Relaxed structures: P6/mmm NbAu2(10-11) on Cmc21 WP2(010)

4 cells of NbAu2(10-11) on 6 of WP2(010), with [1-210] along [100]; the film is strained by +2.3% and +2.1% in the plane and −1.9% along its normal. The learned potential PET-MAD placed the film on the substrate, for up to three pairs of terminations. DFT then relaxed up to 6 Å on each side of the interface, with the rest of the substrate held and the rest of the film rigid, and the same atoms of each slab alone.

The interface (48 Au, 24 Nb, 72 P and 36 W atoms), relaxed in r2SCAN+rVV10:
180
Lattice="9.5147 0 0 0 9.9445 0 0 0 43.2" pbc="T T F"
P 1.59 3.789 7.135
P 4.761 3.789 7.135
P 7.933 3.789 7.135
P 1.59 8.761 7.135
P 4.761 8.761 7.135
P 7.933 8.761 7.135
P 1.59 0.565 8.504
P 4.761 0.565 8.504
P 7.933 0.565 8.504
W 0.004 2.5 8.544
W 3.175 2.5 8.544
W 6.347 2.5 8.544
P 1.59 5.537 8.504
P 4.761 5.537 8.504
P 7.933 5.537 8.504
W 0.004 7.472 8.544
W 3.175 7.472 8.544
W 6.347 7.472 8.544
P 1.59 3.082 10.279
P 4.761 3.082 10.279
P 7.933 3.082 10.279
P 1.59 8.055 10.279
P 4.761 8.055 10.279
P 7.933 8.055 10.279
W 0.003 -0.001 10.441
W 3.175 -0.001 10.441
W 6.347 -0.001 10.441
W 0.003 4.971 10.441
W 3.175 4.971 10.441
W 6.347 4.971 10.441
P 1.588 1.459 11.677
P 4.76 1.459 11.677
P 7.931 1.459 11.677
P 1.588 6.431 11.677
P 4.76 6.431 11.677
P 7.931 6.431 11.677
P 0 3.981 12.769
P 3.172 3.981 12.769
P 6.343 3.981 12.769
P 0 8.953 12.769
P 3.172 8.953 12.769
P 6.343 8.953 12.769
W 1.586 2.482 13.967
W 4.757 2.482 13.967
W 7.929 2.482 13.967
W 1.586 7.455 13.967
W 4.757 7.455 13.967
W 7.929 7.455 13.967
P 0 0.583 14.232
P 3.172 0.583 14.232
P 6.343 0.583 14.232
P 0 5.555 14.232
P 3.172 5.555 14.232
P 6.343 5.555 14.232
P 0 3.069 15.782
P 3.172 3.069 15.782
P 6.343 3.069 15.782
P 0 8.041 15.782
P 3.172 8.041 15.782
P 6.343 8.041 15.782
W 1.586 4.968 16.047
W 4.757 4.968 16.047
W 7.929 4.968 16.047
W 1.586 9.941 16.047
W 4.757 9.941 16.047
W 7.929 9.941 16.047
P 0 1.495 17.245
P 3.172 1.495 17.245
P 6.343 1.495 17.245
P 0 6.467 17.245
P 3.172 6.467 17.245
P 6.343 6.467 17.245
P 4.758 3.946 18.33
P 7.93 3.945 18.331
P 1.586 3.958 18.337
P 1.587 8.917 18.331
P 4.758 8.918 18.33
P 7.931 8.929 18.337
W 3.172 2.467 19.546
W 6.345 7.44 19.546
W 6.347 2.471 19.581
W 9.513 2.474 19.572
W 0.004 7.446 19.573
W 3.169 7.443 19.582
P 1.566 0.572 19.759
P 4.773 0.567 19.77
P 7.931 0.571 19.797
P 1.586 5.543 19.798
P 4.742 5.539 19.77
P 7.952 5.545 19.76
P 1.594 3.103 21.38
P 4.743 3.072 21.411
P 4.773 8.045 21.41
P 7.922 8.076 21.381
P 7.94 3.05 21.459
W 6.344 4.919 21.486
P 1.577 8.022 21.461
W 3.173 9.892 21.488
W 6.338 0.008 21.574
W 0.016 4.96 21.563
W 3.179 4.98 21.576
W 9.501 9.931 21.56
P 1.656 1.401 22.631
P 7.856 6.374 22.633
P 4.605 1.409 22.765
P 4.914 6.381 22.761
P 7.96 1.387 22.901
P 1.56 6.359 22.905
Au 1.166 3.876 24.15
Au 6.008 3.957 24.18
Au 3.529 8.929 24.179
Au 8.377 8.853 24.151
Nb 6.03 0.872 24.66
Nb 3.506 5.842 24.663
Nb 1.148 0.79 24.863
Au 3.598 2.742 24.927
Nb 8.397 5.762 24.856
Au 5.942 7.718 24.925
Au 8.348 2.694 24.99
Au 1.191 7.667 24.992
Au 8.344 0.418 26.52
Au 3.553 0.498 26.477
Au 1.196 5.388 26.521
Au 5.986 5.473 26.474
Nb 1.219 2.485 26.867
Nb 5.956 2.492 26.855
Nb 3.584 7.464 26.855
Nb 8.319 7.456 26.866
Au 3.619 4.371 27.194
Au 5.922 9.344 27.194
Au 8.316 4.298 27.267
Au 1.222 9.268 27.27
Au 3.584 2.114 28.691
Au 8.335 2.061 28.719
Au 1.203 7.032 28.72
Au 5.954 7.086 28.69
Nb 1.208 4.099 29.146
Nb 5.949 4.111 29.138
Nb 3.59 9.083 29.139
Nb 8.33 9.071 29.146
Au 1.201 1.021 29.443
Au 5.958 1.021 29.443
Au 3.58 5.993 29.443
Au 8.337 5.993 29.443
Au 3.579 3.708 30.919
Au 8.337 3.708 30.919
Au 1.201 8.681 30.919
Au 5.958 8.681 30.919
Nb 3.58 0.662 31.29
Nb 8.337 0.662 31.29
Nb 1.201 5.635 31.29
Nb 5.958 5.635 31.29
Au 1.201 2.634 31.644
Au 5.958 2.634 31.644
Au 3.579 7.607 31.644
Au 8.337 7.607 31.644
Au 1.202 0.421 33.163
Au 5.959 0.421 33.163
Au 3.58 5.393 33.163
Au 8.338 5.393 33.163
Nb 3.578 2.333 33.54
Nb 8.336 2.333 33.54
Nb 1.2 7.305 33.54
Nb 5.957 7.305 33.54
Au 1.202 4.264 33.86
Au 5.959 4.264 33.86
Au 3.58 9.236 33.86
Au 8.338 9.236 33.86
Au 1.197 2.148 35.54
Au 5.955 2.148 35.54
Nb 3.577 3.902 35.533
Nb 8.334 3.902 35.533
Au 3.576 7.121 35.54
Au 8.333 7.121 35.54
Nb 1.198 8.874 35.533
Nb 5.956 8.874 35.533
Au 3.575 0.912 36.076
Au 8.333 0.912 36.076
Au 1.197 5.884 36.076
Au 5.954 5.884 36.076

The strained slab of P6/mmm NbAu2(10-11) alone (48 Au and 24 Nb atoms), relaxed in r2SCAN+rVV10:
72
Lattice="9.5147 0 0 0 9.9445 0 0 0 25.6" pbc="T T F"
Au 1.197 3.854 6.939
Au 5.955 3.854 6.939
Au 3.576 8.826 6.939
Au 8.333 8.826 6.939
Nb 1.197 0.948 7.452
Nb 5.954 0.948 7.452
Au 3.576 2.603 7.45
Au 8.333 2.603 7.45
Nb 3.575 5.92 7.452
Nb 8.333 5.92 7.452
Au 1.197 7.575 7.45
Au 5.955 7.575 7.45
Au 3.575 0.502 9.135
Au 8.332 0.502 9.135
Au 1.196 5.475 9.135
Au 5.954 5.475 9.135
Nb 1.196 2.434 9.449
Nb 5.953 2.434 9.449
Nb 3.574 7.406 9.449
Nb 8.332 7.406 9.449
Au 3.575 4.339 9.797
Au 8.332 4.339 9.797
Au 1.196 9.312 9.797
Au 5.953 9.312 9.797
Au 3.574 2.139 11.33
Au 8.331 2.139 11.33
Au 1.195 7.111 11.33
Au 5.953 7.111 11.33
Nb 1.195 4.141 11.751
Nb 5.953 4.141 11.751
Nb 3.574 9.114 11.751
Nb 8.331 9.114 11.751
Au 1.195 1.056 12.059
Au 5.952 1.056 12.059
Au 3.574 6.029 12.059
Au 8.331 6.029 12.059
Au 3.574 3.744 13.535
Au 8.331 3.744 13.535
Au 1.195 8.716 13.535
Au 5.952 8.716 13.535
Nb 3.574 0.698 13.907
Nb 8.331 0.698 13.907
Nb 1.195 5.67 13.907
Nb 5.952 5.67 13.907
Au 1.195 2.67 14.261
Au 5.952 2.67 14.261
Au 3.574 7.642 14.261
Au 8.331 7.642 14.261
Au 1.196 0.457 15.779
Au 5.953 0.457 15.779
Au 3.575 5.429 15.779
Au 8.332 5.429 15.779
Nb 3.573 2.368 16.157
Nb 8.33 2.368 16.157
Nb 1.194 7.34 16.157
Nb 5.951 7.34 16.157
Au 1.196 4.299 16.477
Au 5.953 4.299 16.477
Au 3.575 9.272 16.477
Au 8.332 9.272 16.477
Nb 3.571 3.937 18.15
Nb 8.329 3.937 18.15
Nb 1.192 8.909 18.15
Nb 5.95 8.909 18.15
Au 1.191 2.184 18.156
Au 5.949 2.184 18.156
Au 3.57 7.156 18.156
Au 8.327 7.156 18.156
Au 3.57 0.947 18.693
Au 8.327 0.947 18.693
Au 1.191 5.919 18.693
Au 5.948 5.919 18.693
